Relaxed structures: P63/m Nb3Se4(10-10) on P-62m Pd2Si(10-10)

2 cells of Nb3Se4(10-10) on 3 of Pd2Si(10-10), with [0001] along [0001]; the film is strained by +0.6% and −3.6% in the plane and +1.2% along its normal. The learned potential PET-MAD placed the film on the substrate, for up to three pairs of terminations. DFT then relaxed up to 6 Å on each side of the interface, with the rest of the substrate held and the rest of the film rigid, and the same atoms of each slab alone.

The interface (24 Nb, 54 Pd, 32 Se and 27 Si atoms), relaxed in r2SCAN+rVV10:
137
Lattice="3.4917 0 0 0 19.3968 0 0 0 46.08" pbc="T T F"
Pd 1.746 1.715 6.695
Pd 1.746 8.18 6.695
Pd 1.746 14.646 6.695
Si 0.001 3.35 6.757
Si 0.001 9.816 6.757
Si 0.001 16.281 6.757
Pd 0.002 5.903 7.02
Pd 0.002 12.369 7.02
Pd 0.002 18.834 7.02
Pd 1.746 4.128 8.196
Pd 1.746 10.594 8.196
Pd 1.746 17.06 8.196
Si 1.748 0.089 8.531
Si 1.748 6.555 8.531
Si 1.748 13.021 8.531
Pd 3.491 2.016 8.944
Pd 3.491 8.481 8.944
Pd 3.491 14.947 8.944
Pd 0 5.158 10.126
Pd 0 11.624 10.126
Pd 0 18.089 10.126
Si 1.749 3.237 10.445
Si 1.749 9.702 10.445
Si 1.749 16.168 10.445
Pd 1.746 0.843 10.801
Pd 1.746 7.308 10.801
Pd 1.746 13.774 10.801
Si 0 0 12.291
Pd 0 2.544 12.291
Pd 1.746 4.753 12.291
Si 0 6.466 12.291
Pd 0 9.009 12.291
Pd 1.746 11.219 12.291
Si 0 12.931 12.291
Pd 0 15.475 12.291
Pd 1.746 17.684 12.291
Pd 1.746 0.856 13.774
Pd 1.746 7.322 13.774
Pd 1.746 13.787 13.774
Si 1.746 3.233 14.157
Si 1.746 9.698 14.157
Si 1.746 16.164 14.157
Pd 0 5.194 14.494
Pd 0 11.659 14.494
Pd 0 18.125 14.494
Pd 0 1.961 15.687
Pd 0 8.427 15.687
Pd 0 14.892 15.687
Si 1.746 0 16.024
Si 1.746 6.466 16.024
Si 1.746 12.931 16.024
Pd 1.746 4.089 16.407
Pd 1.746 10.555 16.407
Pd 1.746 17.02 16.407
Si 0 9.652 17.845
Pd 0 12.277 17.809
Pd 1.746 1.536 17.886
Si 0 3.246 17.89
Pd 0 5.784 17.903
Pd 1.745 7.956 17.898
Pd 1.746 14.501 17.892
Si 0 16.186 17.9
Pd 0 18.708 17.931
Pd 1.746 4.081 19.35
Pd 1.745 10.497 19.264
Pd 1.746 17.024 19.412
Si 1.746 13.018 19.699
Si 1.746 19.375 19.695
Si 1.749 6.455 19.854
Pd 0.001 1.889 20.132
Pd 3.49 8.386 20.07
Pd 0.001 14.9 20.192
Pd 0 11.843 20.846
Pd 0 5.012 21.359
Si 1.747 3.249 21.591
Si 1.753 9.848 21.56
Si 1.747 15.917 21.639
Pd 0.001 17.545 21.615
Pd 1.747 0.585 21.919
Pd 1.743 7.439 21.991
Pd 1.747 13.609 22.105
Nb 0.002 2.315 23.374
Nb 0.006 11.304 23.384
Se 0.003 18.934 23.76
Se 0.007 8.736 23.973
Se 1.752 12.781 24.644
Se 1.749 3.469 24.893
Nb 1.749 0.843 25.121
Nb 1.752 10.171 25.267
Se 1.75 17.857 26.743
Se 1.751 8.037 26.851
Se 0.004 1.369 27.169
Se 0.005 11.017 27.19
Se 0.004 5.156 27.306
Se 0.005 14.825 27.26
Nb 1.75 3.328 27.666
Nb 1.751 12.994 27.662
Nb 0.005 7.504 28.641
Nb 0.005 17.238 28.565
Nb 1.751 0.054 28.82
Nb 1.751 9.753 28.82
Nb 0.005 4.265 29.755
Nb 0.005 13.963 29.755
Se 1.751 2.431 30.116
Se 1.751 12.129 30.116
Se 1.75 6.243 30.2
Se 1.75 15.941 30.2
Se 0.004 9.155 30.64
Se 0.004 18.854 30.64
Nb 0.004 6.877 32.188
Nb 0.004 16.576 32.188
Se 0.003 4.329 32.593
Se 0.003 14.027 32.593
Se 1.75 8.131 33.633
Se 1.75 17.829 33.633
Nb 1.75 5.58 34.04
Nb 1.75 15.279 34.04
Se 1.752 3.377 35.691
Se 1.752 13.076 35.691
Se 0.006 0.458 35.95
Se 0.006 6.301 36.011
Se 0.006 10.157 35.95
Se 0.006 16 36.011
Nb 1.752 8.286 36.37
Nb 1.752 17.984 36.37
Nb 0.005 2.786 37.505
Nb 0.005 12.484 37.505
Nb 1.754 5.069 37.652
Nb 1.754 14.767 37.652
Nb 0.005 9.355 38.351
Nb 0.005 19.053 38.351
Se 1.752 7.551 38.92
Se 1.752 17.249 38.92
Se 1.755 1.471 39.159
Se 1.755 11.17 39.159
Se 0.006 4.476 39.447
Se 0.006 14.175 39.447

The strained slab of P63/m Nb3Se4(10-10) alone (24 Nb and 32 Se atoms), relaxed in r2SCAN+rVV10:
56
Lattice="3.4917 0 0 0 19.3968 0 0 0 30.24" pbc="T T F"
Nb 0.004 1.931 7.127
Nb 0.003 11.629 7.127
Se 0.006 9.148 7.278
Se 0.006 18.846 7.279
Se 1.75 3.309 8.416
Se 1.749 13.007 8.416
Nb 1.751 0.679 8.79
Nb 1.75 10.377 8.79
Se 1.75 8.121 10.404
Se 1.75 17.819 10.404
Se 0.005 1.358 10.835
Se 0.005 11.056 10.835
Se 0.004 5.154 10.913
Se 0.004 14.853 10.913
Nb 1.75 3.325 11.298
Nb 1.75 13.024 11.298
Nb 0.004 7.531 12.217
Nb 0.004 17.23 12.217
Nb 1.75 0.063 12.448
Nb 1.75 9.762 12.448
Nb 0.004 4.274 13.384
Nb 0.004 13.972 13.384
Se 1.75 2.44 13.745
Se 1.75 12.138 13.745
Se 1.75 6.252 13.829
Se 1.75 15.95 13.829
Se 0.004 9.164 14.269
Se 0.004 18.863 14.269
Nb 0.004 6.886 15.816
Nb 0.004 16.584 15.816
Se 0.003 4.338 16.222
Se 0.003 14.036 16.222
Se 1.749 8.14 17.262
Se 1.749 17.838 17.262
Nb 1.749 5.59 17.669
Nb 1.749 15.288 17.669
Se 1.752 3.386 19.32
Se 1.752 13.085 19.32
Se 0.006 0.467 19.579
Se 0.006 6.31 19.64
Se 0.006 10.166 19.579
Se 0.006 16.009 19.64
Nb 1.752 8.295 19.999
Nb 1.752 17.993 19.999
Nb 0.005 2.795 21.133
Nb 0.005 12.493 21.133
Nb 1.753 5.078 21.281
Nb 1.753 14.776 21.281
Nb 0.005 9.364 21.979
Nb 0.005 19.062 21.979
Se 1.752 7.56 22.549
Se 1.752 17.258 22.549
Se 1.755 1.48 22.787
Se 1.755 11.179 22.787
Se 0.006 4.485 23.075
Se 0.006 14.184 23.075

The interface (24 Nb, 54 Pd, 32 Se and 27 Si atoms), relaxed in r2SCAN+rVV10:
137
Lattice="3.4917 0 0 0 19.3968 0 0 0 46.08" pbc="T T F"
Pd 3.489 4.78 6.534
Pd 3.489 11.245 6.534
Pd 3.489 17.711 6.534
Si 1.745 3.169 6.794
Si 1.745 9.635 6.794
Si 1.745 16.101 6.794
Pd 1.743 0.768 7.009
Pd 1.743 7.233 7.009
Pd 1.743 13.699 7.009
Pd 3.49 2.493 8.496
Si 3.489 6.455 8.476
Pd 3.49 8.958 8.496
Si 3.489 12.921 8.476
Pd 3.49 15.424 8.496
Si 3.489 19.387 8.476
Pd 1.744 4.771 8.664
Pd 1.744 11.237 8.664
Pd 1.744 17.703 8.664
Pd 1.744 0.859 10.011
Pd 1.744 7.324 10.011
Pd 1.744 13.79 10.011
Si 1.753 3.208 10.435
Si 1.753 9.674 10.435
Si 1.753 16.139 10.435
Pd 3.491 5.247 10.803
Pd 3.491 11.713 10.803
Pd 3.491 18.179 10.803
Pd 0 1.961 11.927
Pd 0 8.427 11.927
Pd 0 14.892 11.927
Si 1.746 0 12.263
Si 1.746 6.466 12.263
Si 1.746 12.931 12.263
Pd 1.746 4.089 12.647
Pd 1.746 10.555 12.647
Pd 1.746 17.02 12.647
Pd 1.746 1.52 14.13
Si 0 3.233 14.13
Pd 0 5.777 14.13
Pd 1.746 7.986 14.13
Si 0 9.698 14.13
Pd 0 12.242 14.13
Pd 1.746 14.452 14.13
Si 0 16.164 14.13
Pd 0 18.708 14.13
Pd 1.746 4.089 15.613
Pd 1.746 10.555 15.613
Pd 1.746 17.02 15.613
Si 1.746 0 15.996
Si 1.746 6.466 15.996
Si 1.746 12.931 15.996
Pd 0 1.961 16.333
Pd 0 8.427 16.333
Pd 0 14.892 16.333
Pd 3.491 11.737 17.437
Pd 3.491 18.33 17.391
Pd 3.491 5.224 17.518
Si 1.747 9.64 17.818
Si 1.746 16.13 17.787
Si 1.747 3.278 17.853
Pd 1.745 13.772 18.229
Pd 1.745 0.964 18.316
Pd 1.745 7.31 18.288
Pd 1.745 17.736 19.506
Pd 1.745 11.186 19.578
Pd 3.491 15.432 19.639
Pd 1.745 4.753 19.71
Si 3.491 12.891 19.73
Si 3.491 0.046 19.773
Si 3.491 6.435 19.849
Pd 3.491 8.957 19.846
Pd 3.49 2.518 19.97
Pd 1.745 13.685 21.182
Pd 1.746 7.217 21.33
Si 1.745 16.032 21.272
Pd 1.744 0.704 21.42
Si 1.745 3.106 21.648
Si 1.743 9.691 21.554
Pd 3.491 17.649 21.583
Pd 3.49 11.392 21.73
Pd 3.491 4.742 21.918
Nb 3.485 9.008 23.478
Nb 3.482 0.013 23.648
Se 3.484 6.463 23.956
Se 3.483 16.785 23.999
Se 1.739 10.401 24.843
Se 1.736 1.233 25.065
Nb 1.738 7.803 25.339
Nb 1.737 18.033 25.414
Se 1.737 15.542 26.91
Se 1.737 5.722 26.998
Se 3.483 8.662 27.321
Se 3.483 12.483 27.422
Se 3.483 18.471 27.402
Se 3.482 2.853 27.485
Nb 1.737 1.023 27.834
Nb 1.737 10.646 27.803
Nb 3.483 14.907 28.729
Nb 3.483 5.186 28.8
Nb 1.737 7.432 28.985
Nb 1.737 17.13 28.985
Nb 3.483 1.944 29.921
Nb 3.483 11.642 29.921
Se 1.737 0.11 30.282
Se 1.737 9.808 30.282
Se 1.736 3.922 30.366
Se 1.736 13.62 30.366
Se 3.482 6.834 30.805
Se 3.482 16.533 30.805
Nb 3.482 4.556 32.353
Nb 3.482 14.255 32.353
Se 3.481 2.008 32.758
Se 3.481 11.706 32.758
Se 1.736 5.81 33.798
Se 1.736 15.509 33.798
Nb 1.736 3.26 34.205
Nb 1.736 12.958 34.205
Se 1.738 1.056 35.857
Se 1.738 10.755 35.857
Se 3.484 7.836 36.116
Se 3.484 17.534 36.116
Se 3.484 3.98 36.176
Se 3.484 13.679 36.176
Nb 1.738 5.965 36.535
Nb 1.738 15.664 36.535
Nb 3.483 0.465 37.67
Nb 3.483 10.163 37.67
Nb 1.74 2.748 37.817
Nb 1.74 12.446 37.817
Nb 3.483 7.034 38.516
Nb 3.483 16.732 38.516
Se 1.738 5.23 39.086
Se 1.738 14.928 39.086
Se 1.741 8.849 39.324
Se 1.741 18.547 39.324
Se 3.484 2.155 39.612
Se 3.484 11.854 39.612

The interface (24 Nb, 54 Pd, 32 Se and 27 Si atoms), relaxed in r2SCAN+rVV10:
137
Lattice="3.4917 0 0 0 19.3968 0 0 0 48" pbc="T T F"
Pd 1.741 4.073 7.414
Pd 1.741 10.538 7.414
Pd 1.741 17.004 7.414
Si 1.747 6.448 7.833
Si 1.747 12.914 7.833
Si 1.747 19.379 7.833
Pd 3.491 1.794 8.083
Pd 3.491 8.26 8.083
Pd 3.491 14.726 8.083
Pd 3.491 5.278 9.248
Pd 3.491 11.744 9.248
Pd 3.491 18.21 9.248
Si 1.752 3.245 9.55
Si 1.752 9.711 9.55
Si 1.752 16.176 9.55
Pd 1.745 0.9 10.068
Pd 1.745 7.366 10.068
Pd 1.745 13.831 10.068
Pd 1.746 4.751 11.437
Pd 1.746 11.217 11.437
Pd 1.746 17.683 11.437
Pd 0 2.581 11.52
Si 0 6.459 11.495
Pd 0 9.047 11.52
Si 0 12.924 11.495
Pd 0 15.512 11.52
Si 0 19.39 11.495
Pd 1.746 0.856 12.944
Pd 1.746 7.322 12.944
Pd 1.746 13.787 12.944
Si 1.746 3.233 13.328
Si 1.746 9.698 13.328
Si 1.746 16.164 13.328
Pd 0 5.194 13.664
Pd 0 11.659 13.664
Pd 0 18.125 13.664
Pd 0 1.961 14.858
Pd 0 8.427 14.858
Pd 0 14.892 14.858
Si 1.746 0 15.194
Si 1.746 6.466 15.194
Si 1.746 12.931 15.194
Pd 1.746 4.089 15.578
Pd 1.746 10.555 15.578
Pd 1.746 17.02 15.578
Pd 1.746 1.52 17.061
Si 0 3.233 17.061
Pd 0 5.777 17.061
Pd 1.746 7.986 17.061
Si 0 9.698 17.061
Pd 0 12.242 17.061
Pd 1.746 14.452 17.061
Si 0 16.164 17.061
Pd 0 18.708 17.061
Pd 1.746 10.511 18.53
Pd 1.746 17.047 18.518
Pd 1.746 4.082 18.574
Si 1.747 0.025 18.943
Si 1.747 6.446 18.935
Si 1.746 12.892 18.852
Pd 0 14.927 19.195
Pd 0.001 1.911 19.254
Pd 0.001 8.399 19.294
Pd 0.001 11.662 20.373
Pd 0.001 18.187 20.415
Pd 0.001 5.124 20.577
Si 1.747 9.7 20.802
Si 1.747 16.239 20.755
Si 1.747 3.313 20.881
Pd 1.747 13.806 21.03
Pd 1.747 0.876 21.228
Pd 1.747 7.27 21.202
Pd 0.001 15.551 22.251
Pd 0.001 2.696 22.408
Si 0.001 13.096 22.434
Pd 0.001 9.048 22.468
Pd 1.747 11.389 22.565
Si 0.002 0.04 22.658
Si 0.001 6.583 22.718
Pd 1.747 17.751 22.666
Pd 1.747 4.951 22.92
Nb 1.749 0.716 24.537
Nb 1.75 9.719 24.704
Se 1.75 3.274 25.012
Se 1.751 12.321 25.013
Se 0.003 18.721 25.903
Se 0.004 8.489 26.105
Nb 0.004 1.927 26.387
Nb 0.005 11.091 26.458
Se 0.005 4.008 28.044
Se 0.005 13.581 27.951
Se 1.751 1.069 28.367
Se 1.751 10.653 28.445
Se 1.751 6.876 28.53
Se 1.751 16.643 28.467
Nb 0.005 18.48 28.849
Nb 0.005 8.705 28.878
Nb 1.751 4.544 29.846
Nb 1.751 14.219 29.771
Nb 0.005 2.298 30.03
Nb 0.005 11.996 30.03
Nb 1.751 7.786 30.965
Nb 1.751 17.484 30.965
Se 0.005 9.62 31.326
Se 0.005 19.318 31.326
Se 0.004 5.808 31.41
Se 0.004 15.506 31.41
Se 1.75 2.895 31.85
Se 1.75 12.594 31.85
Nb 1.75 5.173 33.398
Nb 1.75 14.872 33.398
Se 1.749 7.722 33.803
Se 1.749 17.42 33.803
Se 0.004 3.919 34.843
Se 0.004 13.618 34.843
Nb 0.004 6.47 35.25
Nb 0.004 16.168 35.25
Se 0.006 8.673 36.901
Se 0.006 18.371 36.901
Se 1.752 1.893 37.16
Se 1.752 5.749 37.221
Se 1.752 11.592 37.16
Se 1.752 15.447 37.221
Nb 0.006 3.764 37.58
Nb 0.006 13.463 37.58
Nb 1.751 9.264 38.715
Nb 1.751 18.963 38.715
Nb 0.007 6.981 38.862
Nb 0.007 16.68 38.862
Nb 1.751 2.695 39.56
Nb 1.751 12.394 39.56
Se 0.006 4.499 40.13
Se 0.006 14.198 40.13
Se 0.009 0.881 40.368
Se 0.009 10.579 40.368
Se 1.752 7.574 40.657
Se 1.752 17.273 40.657
